Relaxed structures: F-43m GaAs(110) on P213 OsSi(110)

3 cells of GaAs(110) on 2 of OsSi(110), with [1-1-2] along [1-10]; the film is strained by −3.0% and −3.0% in the plane and +1.9% along its normal. The learned potential PET-MAD placed the film on the substrate, for up to three pairs of terminations. DFT then relaxed up to 6 Å on each side of the interface, with the rest of the substrate held and the rest of the film rigid, and the same atoms of each slab alone.

The interface (36 As, 36 Ga, 56 Os and 56 Si atoms), relaxed in r2SCAN+rVV10:
184
Lattice="0 6.7093 0 -9.4883 0 0 0 0 60.48" pbc="T T F"
Si -6.626 3.384 6.845
Si -1.882 3.384 6.845
Os -8.927 2.669 7.406
Os -4.183 2.669 7.406
Si -7.579 0.673 7.472
Si -2.835 0.673 7.472
Os -5.261 0.17 8.18
Os -0.517 0.17 8.18
Os -7.592 5.117 8.22
Os -2.848 5.117 8.22
Si -5.136 4.556 8.804
Si -0.392 4.556 8.804
Os -6.537 2.534 9.083
Os -1.793 2.534 9.083
Si -9.061 1.802 9.622
Si -4.317 1.802 9.622
Si -6.682 6.692 10.087
Si -1.938 6.692 10.087
Si -7.507 3.993 10.701
Si -2.763 3.993 10.701
Os -8.917 5.882 10.684
Os -4.173 5.882 10.684
Os -7.691 1.683 11.542
Os -2.947 1.683 11.542
Os -5.323 3.368 11.53
Os -0.579 3.368 11.53
Si -5.153 1.099 12.352
Si -0.409 1.099 12.352
Os -6.522 5.872 12.352
Os -1.778 5.872 12.352
Si -9.079 5.032 12.93
Si -4.335 5.032 12.93
Si -6.707 3.355 13.452
Si -1.963 3.355 13.452
Si -7.525 0.578 14.03
Si -2.781 0.578 14.03
Os -8.894 2.515 14.03
Os -4.15 2.515 14.03
Os -5.338 0 14.87
Os -0.594 0 14.87
Os -7.71 5.032 14.867
Os -2.966 5.032 14.867
Os -6.522 2.517 15.707
Os -1.778 2.517 15.707
Si -5.153 4.454 15.707
Si -0.409 4.454 15.707
Si -9.079 1.677 16.285
Si -4.335 1.677 16.285
Si -6.707 0 16.806
Si -1.963 0 16.806
Si -7.525 3.933 17.384
Si -2.781 3.933 17.384
Os -8.894 5.869 17.384
Os -4.15 5.869 17.384
Os -7.71 1.677 18.222
Os -2.966 1.677 18.222
Os -5.338 3.355 18.224
Os -0.594 3.355 18.224
Si -5.153 1.099 19.062
Si -0.409 1.099 19.062
Os -6.522 5.872 19.062
Os -1.778 5.872 19.062
Si -9.079 5.032 19.64
Si -4.335 5.032 19.64
Si -6.707 3.355 20.161
Si -1.963 3.355 20.161
Si -7.525 0.578 20.739
Si -2.781 0.578 20.739
Os -8.894 2.515 20.739
Os -4.15 2.515 20.739
Os -5.338 0 21.579
Os -0.594 0 21.579
Os -7.71 5.032 21.576
Os -2.966 5.032 21.576
Os -6.522 2.517 22.416
Os -1.778 2.517 22.416
Si -5.153 4.454 22.416
Si -0.409 4.454 22.416
Si -9.079 1.677 22.994
Si -4.335 1.677 22.994
Si -6.707 0 23.515
Si -1.963 0 23.515
Si -7.525 3.933 24.093
Si -2.781 3.933 24.093
Os -8.894 5.869 24.093
Os -4.15 5.869 24.093
Os -7.7 1.668 24.923
Os -2.963 1.671 24.919
Os -0.565 3.345 24.939
Os -5.347 3.375 24.923
Si -5.182 1.092 25.708
Os -1.812 5.837 25.737
Si -0.388 1.06 25.781
Os -6.531 5.879 25.82
Si -9.059 5.063 26.373
Si -4.317 5.053 26.363
Si -2.001 3.353 26.791
Si -6.677 3.28 26.906
Si -2.822 0.507 27.446
Os -8.854 2.47 27.441
Os -4.192 2.49 27.371
Si -7.489 0.52 27.661
Os -0.602 6.689 28.242
Os -7.68 4.944 28.343
Os -2.91 4.958 28.342
Os -5.28 6.67 28.4
Si -5.212 4.401 28.848
Os -1.839 2.47 29.027
Si -0.376 4.393 28.988
Os -6.383 2.451 29.237
Si -9.262 1.684 29.65
Si -4.146 1.651 29.624
Ga -2.035 0.11 30.29
As -2.698 3.98 30.792
Ga -7.827 5.69 30.781
As -5.445 5.986 31.005
As -7.72 1.474 31.202
Ga -5.125 3.547 31.252
As -2.139 0.416 32.843
Ga -4.534 0.366 33.029
As -8.631 4.846 32.959
Ga -1.556 4.789 32.953
Ga -7.834 2.623 33.285
As -5.435 2.585 33.372
Ga -1.511 1.42 35.045
Ga -7.817 5.882 35.039
As -2.189 3.724 35.063
As -5.398 5.989 35.06
As -8.623 1.425 35.178
Ga -4.555 3.77 35.22
Ga -4.636 0.33 37.132
As -2.242 0.363 37.131
Ga -7.799 2.566 37.132
As -5.404 2.6 37.131
As -8.567 4.836 37.131
Ga -1.474 4.803 37.132
Ga -1.474 1.448 39.167
As -8.567 1.482 39.167
Ga -4.636 3.684 39.167
As -2.242 3.718 39.167
Ga -7.799 5.921 39.167
As -5.404 5.954 39.167
Ga -4.636 0.33 41.203
As -2.242 0.363 41.203
Ga -7.799 2.566 41.203
As -5.404 2.6 41.203
As -8.567 4.836 41.203
Ga -1.474 4.803 41.203
Ga -1.474 1.448 43.239
As -8.567 1.482 43.239
Ga -4.636 3.684 43.239
As -2.242 3.718 43.239
Ga -7.799 5.921 43.239
As -5.404 5.954 43.239
Ga -4.636 0.33 45.275
As -2.242 0.363 45.274
Ga -7.799 2.566 45.275
As -5.404 2.6 45.274
As -8.567 4.836 45.274
Ga -1.474 4.803 45.275
Ga -1.474 1.448 47.31
As -8.567 1.482 47.31
Ga -4.636 3.684 47.31
As -2.242 3.718 47.31
Ga -7.799 5.921 47.31
As -5.404 5.954 47.31
Ga -4.628 0.345 49.32
Ga -7.791 2.581 49.32
Ga -1.465 4.818 49.32
As -2.227 0.386 49.366
As -5.39 2.623 49.366
As -8.553 4.859 49.366
As -8.569 1.485 51.346
As -2.243 3.721 51.346
As -5.406 5.957 51.346
Ga -1.486 1.438 51.477
Ga -4.649 3.675 51.477
Ga -7.811 5.911 51.477
Ga -4.393 0.673 52.991
Ga -7.556 2.909 52.991
Ga -1.231 5.146 52.991
As -2.116 0.539 53.687
As -5.279 2.776 53.687
As -8.442 5.012 53.687

The strained slab of F-43m GaAs(110) alone (36 As and 36 Ga atoms), relaxed in r2SCAN+rVV10:
72
Lattice="0 6.7093 0 -9.4883 0 0 0 0 36" pbc="T T F"
As -8.472 1.64 6.527
As -2.147 3.877 6.528
As -5.31 6.113 6.527
Ga -1.26 1.776 7.23
Ga -4.423 4.012 7.23
Ga -7.586 6.248 7.23
Ga -4.677 0.299 8.739
Ga -7.84 2.536 8.739
Ga -1.514 4.772 8.74
As -2.27 0.348 8.873
As -5.433 2.585 8.873
As -8.596 4.821 8.873
As -8.577 1.491 10.847
As -2.252 3.727 10.847
As -5.415 5.964 10.847
Ga -1.492 1.448 10.903
Ga -4.655 3.685 10.903
Ga -7.817 5.921 10.903
Ga -4.666 0.315 12.911
As -2.271 0.348 12.911
Ga -7.828 2.551 12.911
As -5.434 2.585 12.911
As -8.597 4.821 12.911
Ga -1.503 4.788 12.911
Ga -1.503 1.433 14.947
As -8.597 1.466 14.947
Ga -4.666 3.669 14.947
As -2.271 3.703 14.947
Ga -7.828 5.906 14.947
As -5.434 5.939 14.947
Ga -4.666 0.315 16.983
As -2.271 0.348 16.982
Ga -7.828 2.551 16.983
As -5.434 2.585 16.982
As -8.597 4.821 16.982
Ga -1.503 4.788 16.983
Ga -1.503 1.433 19.018
As -8.597 1.466 19.018
Ga -4.666 3.669 19.018
As -2.271 3.703 19.018
Ga -7.828 5.906 19.018
As -5.434 5.939 19.018
Ga -4.666 0.315 21.054
As -2.271 0.348 21.054
Ga -7.828 2.551 21.054
As -5.434 2.585 21.054
As -8.597 4.821 21.054
Ga -1.503 4.788 21.054
Ga -1.503 1.433 23.09
As -8.597 1.466 23.09
Ga -4.666 3.669 23.09
As -2.271 3.703 23.09
Ga -7.828 5.906 23.09
As -5.434 5.939 23.09
Ga -4.657 0.33 25.1
As -2.256 0.371 25.145
Ga -7.82 2.566 25.1
As -5.419 2.608 25.145
As -8.582 4.844 25.145
Ga -1.495 4.803 25.1
As -8.598 1.47 27.126
As -2.273 3.706 27.126
As -5.436 5.942 27.126
Ga -1.515 1.423 27.256
Ga -4.678 3.66 27.256
Ga -7.841 5.896 27.256
Ga -4.423 0.658 28.77
Ga -7.586 2.894 28.77
Ga -1.26 5.131 28.77
As -2.146 0.524 29.467
As -5.309 2.761 29.467
As -8.471 4.997 29.467
